Relaxed surfaces of LiInSn2Sb4 (I-42m)

Miller indices refer to the conventional cell with roughly a = 6.5 Å, c = 12.9 Å. A slab's termination, or an adsorbate's site, needn't be the most stable one. Unless it was free, the lattice is the bulk crystal's, which may come from another functional.

A (211) slab (4 In, 4 Li, 16 Sb and 8 Sn atoms), relaxed in r2SCAN+rVV10 with the first 12 atoms held:
32
Lattice="7.9012 0 0 0.0761 12.0358 0 0 0 25.255" pbc="T T F"
Li 2.684 6.882 10.674
Sb 0.195 7.709 11.01
Sn 1.342 2.585 11.374
Sb 6.541 3.355 11.806
In 0.076 10.323 12.075
Sb 5.363 11.315 12.479
Sn 6.635 6.026 12.776
Sb 3.932 6.878 13.006
Li 5.293 1.729 13.477
Sb 2.803 2.556 13.813
Sn 4.027 9.467 14.177
Sb 1.324 10.238 14.609
Sb 6.334 5.152 7.394
Li 0.044 0.415 7.795
Sn 0.561 3.331 7.802
Sb 5.246 0.774 8.008
Sb 3.776 8.696 8.634
Sn 6.073 7.355 9.089
In 5.125 3.257 9.266
Sb 2.518 4.43 9.617
Sn 4.126 11.194 9.95
Sb 1.38 12.01 10.175
In 2.604 5.139 14.881
Sb 7.862 6.186 15.393
Sn 1.554 0.856 15.574
Sb 6.718 1.413 15.81
Li 7.479 8.847 16.305
Sn 6.287 4.049 16.354
Sb 4.811 9.186 16.88
In 4.847 11.917 17.153
Sb 3.764 4.419 17.475
Sb 2.826 1.745 18.007

A (103) slab (6 In, 6 Li, 24 Sb and 12 Sn atoms), relaxed in r2SCAN+rVV10 with the first 18 atoms held:
48
Lattice="6.4202 0 0 0 23.2002 0 0 0 25.0774" pbc="T T F"
In 3.21 9.875 10.749
In 0 21.475 10.749
Sb 4.738 0.521 11.077
Sb 1.528 12.121 11.077
Sn 0 2.743 11.644
Sn 3.21 14.343 11.644
Sb 4.892 5.092 12.125
Sb 1.682 16.692 12.125
Li 0 7.21 12.539
Li 3.21 18.81 12.539
Sb 4.892 9.329 12.952
Sb 1.682 20.929 12.952
Sn 3.21 0.078 13.433
Sn 0 11.678 13.433
Sb 1.528 2.299 14
Sb 4.738 13.899 14
In 3.21 4.545 14.328
In 0 16.145 14.328
Sb 4.159 6.749 7.548
Sn 0.455 8.012 7.726
In 5.348 3.939 7.981
Sb 2.245 16.758 7.953
Sb 4.368 9.603 8.057
Sb 1.473 21.565 8.316
Sn 2.919 19.338 8.945
Sb 4.231 14.931 9.001
Li 2.826 0.71 9.1
Sb 1.546 3.26 9.273
Sn 6.42 16.669 9.85
Sn 3.103 5.552 9.959
Li 6.213 10.084 10.106
Sb 1.371 7.729 10.483
Sb 5.068 19.022 10.618
Sb 1.858 6.999 14.46
Sb 4.581 18.292 14.594
Li 3.003 15.936 14.972
Sn 6.314 20.468 15.118
Sn 3.209 9.351 15.228
Sb 4.756 22.761 15.805
Li 6.036 2.11 15.977
Sn 6.129 6.683 16.133
Sb 1.021 11.09 16.076
Sb 4.683 4.456 16.762
Sb 1.158 16.418 17.02
Sb 5.455 9.262 17.124
In 2.138 22.082 17.096
Sn 3.665 18.009 17.352
Sb 0.948 19.272 17.53

A (213) slab (5 In, 5 Li, 20 Sb and 10 Sn atoms), relaxed in r2SCAN+rVV10 with the first 16 atoms held:
40
Lattice="7.9012 0 0 2.6084 14.117 0 0 0 25.9675" pbc="T T F"
Sb 4.045 10.307 10.812
In 5.293 7.781 11.031
Sb 7.782 12.396 11.364
Sn 9.243 9.971 11.628
Sb 1.437 0.36 11.949
Li 5.293 12.161 12.226
Sb 5.299 2.706 12.387
Sn 6.635 0.234 12.823
Sb 1.437 4.949 13.202
In 2.684 2.424 13.421
Sb 5.174 7.038 13.754
Sn 6.635 4.614 14.018
Sb 9.338 9.119 14.339
Li 2.684 6.803 14.615
Sb 5.299 11.465 14.777
Sn 6.635 8.993 15.213
Sb 6.634 11.762 6.775
Sb 2.827 13.767 7.501
Li 7.551 9.305 7.578
Sn 4.378 11.627 8.352
Sb 7.974 3.738 8.662
In 8.393 12.753 8.677
Sb 4.114 5.8 9.239
Sn 1.789 1.43 9.303
Sb 5.268 3.165 9.543
Sb 7.999 8.003 9.93
Sn 1.514 5.512 10.415
Li 6.64 5.235 11.098
Sb 9.168 13.761 15.583
In 2.605 11.274 15.741
Sb 2.805 1.528 16.079
Li 8.105 1.562 16.739
Sb 6.569 3.825 16.719
Sn 6.631 13.108 16.785
Sb 2.679 5.743 17.177
In 7.882 6.204 17.508
Sn 3.926 8.217 17.518
Sn 4.023 3.319 17.964
Sb 7.183 8.877 18.02
Sb 1.936 10.05 18.29

A (101) slab (6 In, 6 Li, 24 Sb and 12 Sn atoms), relaxed in r2SCAN+rVV10 with the first 26 atoms held:
48
Lattice="6.4202 0 0 0 14.4395 0 0 0 31.592" pbc="T T F"
Sb 4.738 3.679 11.565
Sb 1.528 10.899 11.565
Sn 0 1.469 12.174
Sn 3.21 8.689 12.174
Sb 1.682 6.41 12.921
Sb 4.892 13.63 12.921
Li 3.21 4.365 13.612
Li 0 11.585 13.612
Sb 1.682 2.32 14.303
Sb 4.892 9.54 14.303
Sn 3.21 0.042 15.049
Sn 0 7.261 15.049
Sb 4.738 5.051 15.658
Sb 1.528 12.271 15.658
In 0 2.938 16.487
In 3.21 10.158 16.487
Sb 4.738 0.824 17.316
Sb 1.528 8.044 17.316
Sn 3.21 5.834 17.925
Sn 0 13.054 17.925
Sb 1.682 3.556 18.671
Sb 4.892 10.775 18.671
Li 3.21 1.511 19.362
Li 0 8.73 19.362
Sb 4.892 6.685 20.053
Sb 1.682 13.905 20.053
Sb 5.564 3.693 7.2
Li 5.834 0.944 7.691
Li 3.898 6.023 7.916
Sb 1.325 4.881 8.494
Sb 5.516 12.865 8.885
Sn 3.468 2.968 9.121
Sn 0.26 10.14 9.118
Sb 1.247 0.38 9.817
Sb 4.687 8.052 9.823
In 3.275 12.974 10.706
In 6.349 5.902 10.768
Sn 0.176 4.577 20.807
Sn 3.109 11.583 20.786
Sb 5.192 2.162 21.263
Sb 1.67 9.215 21.594
In 0.03 14.238 22.319
In 3.52 7.143 22.488
Sn 5.399 9.557 22.479
Sn 3.044 2.609 22.894
Sb 4.26 12.605 23.218
Sb 1.615 5.048 23.257
Sb 2.305 0.217 24.117

A (113) slab (14 In, 14 Li, 56 Sb and 28 Sn atoms), relaxed in r2SCAN+rVV10 with the first 42 atoms held:
112
Lattice="18.159 0 0 4.5398 18.782 0 0 0 25.2816" pbc="T T F"
Sb 9.08 11.523 10.695
Sb 18.159 11.523 10.695
In 4.54 8.906 11.078
Li 9.08 8.906 11.078
In 13.619 8.906 11.078
Li 18.159 8.906 11.078
Sb 6.918 15.602 11.535
Sb 11.241 15.602 11.535
Sb 15.998 15.602 11.535
Sb 20.32 15.602 11.535
Sn 6.81 12.779 11.859
Sn 11.349 12.779 11.859
Sn 15.889 12.779 11.859
Sn 20.429 12.779 11.859
Sb 9.08 0.644 12.108
Sb 18.159 0.644 12.108
Sb 4.54 0.486 12.258
Sb 13.619 0.486 12.258
In 4.54 16.651 12.641
Li 9.08 16.651 12.641
In 13.619 16.651 12.641
Li 18.159 16.651 12.641
Sb 2.379 4.565 13.098
Sb 6.701 4.565 13.098
Sb 11.458 4.565 13.098
Sb 15.78 4.565 13.098
Sn 2.27 1.742 13.422
Sn 6.81 1.742 13.422
Sn 11.349 1.742 13.422
Sn 15.889 1.742 13.422
Sb 9.08 8.389 13.671
Sb 18.159 8.389 13.671
Sb 4.54 8.231 13.821
Sb 13.619 8.231 13.821
Li 4.54 5.614 14.204
In 9.08 5.614 14.204
Li 13.619 5.614 14.204
In 18.159 5.614 14.204
Sb 6.701 12.31 14.661
Sb 11.458 12.31 14.661
Sb 15.78 12.31 14.661
Sb 20.538 12.31 14.661
Sb 13.335 15.684 7.099
Sb 4.052 15.983 7.219
Sb 17.629 15.143 7.299
Sb 8.574 16.222 7.274
Sb 10.087 18.647 7.843
Li 6.879 2.402 8.182
Sn 17.013 9.649 8.22
In 16.937 12.629 8.333
Li 13.6 13.266 8.264
Li 4.599 13.521 8.326
Sn 19.975 9.83 8.429
Sb 18.057 4.196 8.616
In 7.937 13.493 8.714
Sb 4.467 4.104 8.806
Sb 13.404 4.41 8.824
Sn 19.885 16.113 8.819
Sn 11.169 16.2 8.797
Sn 15.491 16.436 8.826
Sb 9.083 4.223 8.926
Sn 6.215 16.659 8.957
Li 16.868 1.731 9.091
Sb 1.21 0.702 9.402
Sb 9.544 1.396 9.376
Sb 14.626 0.127 9.487
In 12.414 1.855 9.518
In 4.002 1.408 9.683
Sb 11.289 8.133 9.712
Sb 6.85 7.882 9.815
Sb 15.922 7.817 10.024
Sb 2.234 7.672 10.067
Sn 15.894 4.916 10.245
Sn 2.094 4.797 10.28
Sn 6.7 5.149 10.349
Sn 11.26 5.454 10.407
Sb 4.523 11.71 10.446
Sb 13.65 11.704 10.483
Sn 15.959 9.438 15.037
Sn 11.274 9.46 15.001
Sn 6.9 9.416 15.082
Sn 20.346 9.411 15.066
In 18.155 13.737 15.143
In 9.076 13.707 15.162
Sb 8.947 16.468 15.342
Sb 4.409 16.293 15.439
Sb 13.495 16.345 15.432
Sb 18.068 16.503 15.353
Li 4.545 13.617 15.702
Li 13.614 13.646 15.668
Sb 6.833 1.311 16.194
Sb 11.172 1.303 16.19
Sb 1.958 1.403 16.198
Sb 16.066 1.385 16.207
In 13.585 2.722 16.521
In 4.413 2.773 16.494
Li 8.938 2.869 16.92
Li 18.066 3.28 16.883
Sb 1.55 5.602 16.92
Sb 4.363 5.49 17.015
Sb 13.491 5.46 16.991
Sb 8.585 5.642 17.026
Sn 16.314 5.759 17.033
Sn 6.656 17.343 16.95
Sn 11.22 17.293 16.958
Sn 15.767 17.274 16.98
Sn 20.351 17.343 16.974
Sb 7.869 8.331 17.692
Sb 19.522 8.321 17.681
Sb 16.623 8.534 17.7
Sb 10.578 9.308 17.773
Sn 11.066 6.473 18.318

A (102) slab (5 In, 5 Li, 20 Sb and 10 Sn atoms), relaxed in r2SCAN+rVV10:
40
Lattice="6.4202 0 0 0 18.2251 0 0 0 23.6913" pbc="T T F"
Sb 1.734 0.015 6.743
Sb 1.603 9.027 6.975
Sb 1.327 13.861 7.021
Sb 1.461 4.574 7.228
Li 2.812 11.52 7.336
Sn 2.878 16.009 7.818
In 2.897 2.23 7.925
Sn 2.934 6.872 7.976
Sb 4.786 11.428 9.235
Li 0.361 18.187 9.199
In 0.215 9.271 9.407
Sn 0.087 13.673 9.529
Sb 5.019 16.127 9.638
Sb 5.034 2.043 9.721
Sn 0.037 4.495 9.715
Sb 4.986 6.926 9.842
Sb 1.562 0.019 11.711
Sn 3.337 11.486 11.676
Li 3.2 6.851 11.846
Sb 1.793 9.101 11.756
In 3.244 15.963 11.846
Sb 1.793 4.601 11.935
Sn 3.337 2.216 12.015
Sb 1.562 13.683 11.98
Sb 4.986 6.776 13.85
Sn 0.037 9.207 13.976
Sb 5.034 11.659 13.97
Sb 5.019 15.8 14.053
Sn 0.087 0.028 14.162
In 0.215 4.431 14.284
Sb 4.786 2.274 14.456
Li 0.361 13.74 14.493
Sn 2.934 6.83 15.716
In 2.897 11.472 15.766
Sn 2.878 15.918 15.873
Li 2.812 2.182 16.355
Sb 1.461 9.128 16.463
Sb 1.603 4.675 16.716
Sb 1.327 18.066 16.671
Sb 1.734 13.686 16.948

A (215) slab (6 In, 6 Li, 24 Sb and 12 Sn atoms), relaxed in r2SCAN+rVV10 with the first 18 atoms held:
48
Lattice="12.0361 0 0 -3.4745 11.5236 0 0 0 25.6301" pbc="T T F"
Sn 7.73 8.564 10.773
Sb 0.737 3.881 11.014
Li 10.324 4.849 11.253
Sb 3.553 0.172 11.585
Sn 0.881 1.134 11.734
Sb 2.613 7.938 11.836
In 0 8.942 12.214
Sb 5.183 4.069 12.5
Sn 2.593 5.227 12.695
Sb 7.636 0.543 12.935
Li 5.187 1.512 13.175
Sb 6.977 8.358 13.507
Sn 4.306 9.32 13.656
Sb 9.513 4.6 13.758
In 6.899 5.605 14.136
Sb 0.046 0.732 14.422
Sn 9.493 1.89 14.616
Sb -0.975 8.73 14.857
Sb -0.294 10.461 6.789
Sb 1.772 6.569 7.192
Li -2.782 10.937 7.728
Sb 4.664 3.051 7.901
Sn -0.178 8.131 8.281
In 2.312 4.331 8.73
Sb 6.223 7.186 8.817
Sn 4.411 0.365 8.896
Li 3.487 7.756 9.089
Sb 3.319 10.429 9.332
Sb 8.735 3.502 9.472
Sn 6.169 4.554 9.86
Sb 7.723 11.287 9.934
In 8.573 0.853 10.277
Sb -1.689 7.411 10.547
Li 8.558 9.627 15.34
In 2.063 2.359 15.528
Sb 1.834 5.152 15.488
Sn -0.906 5.931 15.588
Sb 4.541 1.126 15.783
Sb 3.503 9.302 16.379
Sb 5.716 5.146 16.738
Sn 0.687 10.017 16.949
Li 3.53 6.676 17.051
Sb 8.873 2.104 17.379
In 5.845 10.533 17.405
Sn 7.88 6.539 17.712
Sn 5.973 2.517 17.919
Sb 10.094 4.775 18.104
Sb 8.252 9.257 18.144

A (211) slab (8 In, 8 Li, 32 Sb and 16 Sn atoms), relaxed in r2SCAN+rVV10 with the first 22 atoms held:
64
Lattice="12.0361 0 0 -0.0999 15.8021 0 0 0 25.5518" pbc="T T F"
Sb 7.66 7.755 11.01
Sb 7.61 15.656 11.01
Sn 2.543 6.575 11.374
Sn 2.494 14.476 11.374
Sb 3.347 1.382 11.806
Sb 3.297 9.283 11.806
In 10.274 7.89 12.075
In 10.224 15.791 12.075
Sb 11.299 2.61 12.479
Sb 11.249 10.511 12.479
Sn 6.018 1.304 12.776
Sn 5.968 9.205 12.776
Sb 6.853 4.012 13.006
Sb 6.803 11.913 13.006
Li 1.712 2.619 13.477
Li 1.662 10.52 13.477
Sb 2.523 5.114 13.813
Sb 2.474 13.015 13.813
Sn 9.443 3.934 14.177
Sn 9.393 11.835 14.177
Sb 10.196 6.642 14.609
Sb 10.146 14.543 14.609
Sb 5.231 1.553 7.421
Li 0.454 15.651 7.804
Sb 4.748 8.247 7.888
Sb 0.701 10.769 7.888
Sn 3.337 15.203 7.904
Li 0.104 8.149 7.976
Sb 0.928 2.563 8.126
Sb 8.843 4.078 8.445
Sb 8.53 11.757 8.391
Sn 7.064 9.514 8.953
Sn 7.447 1.862 9.08
In 3.456 2.957 9.237
In 3.147 10.48 9.233
Sb 4.569 5.774 9.6
Sb 4.368 13.15 9.67
Sn 11.24 3.823 9.94
Sn 11.019 11.674 9.899
Sb 11.983 6.582 10.181
Sb 11.868 14.446 10.185
Li 6.987 12.991 10.43
Li 7.085 5.105 10.477
In 5.128 5.42 14.835
In 5.077 13.212 14.865
Sb 6.168 0.083 15.414
Sb 6.039 8.048 15.371
Sn 0.84 6.507 15.527
Sn 0.802 14.282 15.627
Sb 1.641 9.174 15.778
Sb 1.381 1.236 15.855
Sn 4.028 1.763 16.229
Li 8.828 0.476 16.315
Li 8.607 8.086 16.326
Sb 9.143 10.789 16.819
Sb 9.183 3.14 16.877
In 11.917 3.254 17.152
In -0.032 10.946 17.165
Sn 4.031 8.832 17.345
Sb 4.414 11.763 17.347
Sb 4.402 4.243 17.434
Sn 7.118 13.019 17.38
Sb 1.74 5.207 17.965
Sb 1.793 12.992 18.029

A (103) slab (3 In, 3 Li, 12 Sb and 6 Sn atoms), relaxed in r2SCAN+rVV10 with the first 10 atoms held:
24
Lattice="6.4202 0 0 -3.2101 11.6001 0 0 0 24.7494" pbc="T T F"
Sb 1.528 7.629 10.421
In 3.21 9.875 10.749
Sb 4.738 0.521 11.077
Sn 0 2.743 11.644
Sb 4.892 5.092 12.125
Li 0 7.21 12.539
Sb -1.528 9.329 12.952
Sn 3.21 0.078 13.433
Sb 1.528 2.299 14
In 3.21 4.545 14.328
Sb 4.341 6.931 7.526
In -0.871 4.163 7.783
Sn 0.6 8.229 7.77
Sb -1.89 9.786 8.181
Li 2.715 0.586 9.087
Sb 1.568 3.22 9.26
Sn 3.249 5.498 9.855
Sb 1.88 7.023 14.445
Sn 3.322 9.318 15.267
Li -0.447 2.338 16.012
Sb 1.148 11.1 16.021
Sn -0.216 6.744 16.195
Sb 4.604 4.618 16.829
Sb -0.848 9.341 17.198

A (301) slab (5 In, 5 Li, 20 Sb and 10 Sn atoms), relaxed in r2SCAN+rVV10 with the first 16 atoms held:
40
Lattice="6.4202 0 0 -3.2101 19.6643 0 0 0 24.6937" pbc="T T F"
Li 3.21 5.856 10.337
Sb -1.682 17.362 10.692
Sn 0 9.046 10.865
Sb 4.892 0.705 11.19
In 3.21 12.236 11.393
Sb 1.682 4.102 11.596
Sn 0 15.426 11.921
Sb 4.738 7.111 12.094
Li 3.21 18.616 12.448
Sb 1.528 10.457 12.803
Sn 3.21 2.142 12.976
Sb -1.528 13.466 13.301
In 0 5.332 13.504
Sb 1.682 16.863 13.707
Sn 3.21 8.522 14.032
Sb 1.528 0.207 14.205
Sb 2.062 18.541 7.52
Sn 3.412 9.132 7.571
Sb 0.902 0.942 7.803
Li 0.674 10.036 7.918
In 5.211 6.871 8.056
Sb 4.343 4.254 8.345
Sb 1.428 7.44 9.056
Sn 2.663 16.404 9.216
In -0.187 19.37 9.265
Sb -1.581 10.898 9.402
Sn -0.167 2.772 9.787
Sb 1.357 13.962 9.831
Li 0.054 11.721 14.749
Sb 4.674 3.502 15.041
Sn 3.026 14.719 15.061
Sb 1.34 7.005 15.52
In -0.24 17.817 15.597
Sn 5.929 1.081 15.805
Sb 4.326 10.117 16.101
Li 3.112 5.229 16.531
Sb 2.432 12.172 16.619
Sn 0.687 9.62 16.961
Sb -2.357 16.547 17.096
Sb 2.013 18.586 17.422

A (312) slab (6 In, 6 Li, 24 Sb and 12 Sn atoms), relaxed in r2SCAN+rVV10 with the first 16 atoms held:
48
Lattice="7.9012 0 0 -2.5323 17.4164 0 0 0 24.5834" pbc="T T F"
Sn 1.342 1.987 11.044
Li 2.684 6.342 11.044
Sn 4.027 10.696 11.044
In 5.369 15.05 11.044
Sb 1.324 11.5 11.408
Sb 0.195 7.103 11.51
Sb 6.541 2.678 11.593
Sb 2.754 15.964 11.602
Li 5.293 0.804 12.981
Sn 6.635 5.158 12.981
In 0.076 9.512 12.981
Sn 1.418 13.866 12.981
Sb 3.932 5.962 13.345
Sb 2.803 1.566 13.447
Sb 5.363 10.426 13.539
Sb -1.285 14.557 13.531
Li 7.737 0.264 7.324
Sb -0.32 9.604 7.345
Sb 5.118 0.894 7.378
Sb 1.094 14.138 7.385
Sb 6.597 5.243 7.461
Sn 1.543 5.611 7.786
In 2.353 9.659 7.809
Sn 3.134 12.454 7.873
Li 0.095 11.898 8.897
In 5.484 3.148 8.993
Sn 6.661 7.578 9.047
Sn 1.547 16.369 9.054
Sb 5.422 12.657 9.535
Sb -1.212 17.022 9.489
Sb 3.93 8.236 9.641
Sb 2.778 3.955 9.664
In 2.602 3.931 14.915
Sn -0.959 17.008 14.91
Sn 4.225 8.325 15.002
Sb 6.698 0.009 15.21
Li 5.464 12.616 15.184
Sb 1.41 8.664 15.371
Sb 2.663 13.199 15.504
Sb -0.078 4.816 15.584
Sn 6.24 2.534 16.148
Sn 0.766 11.195 16.399
In 2.209 15.813 16.447
Li -0.366 7.232 16.939
Sb 3.751 2.75 17.371
Sb 2.747 0.057 17.516
Sb 5.318 8.671 17.603
Sb 6.202 11.317 17.584
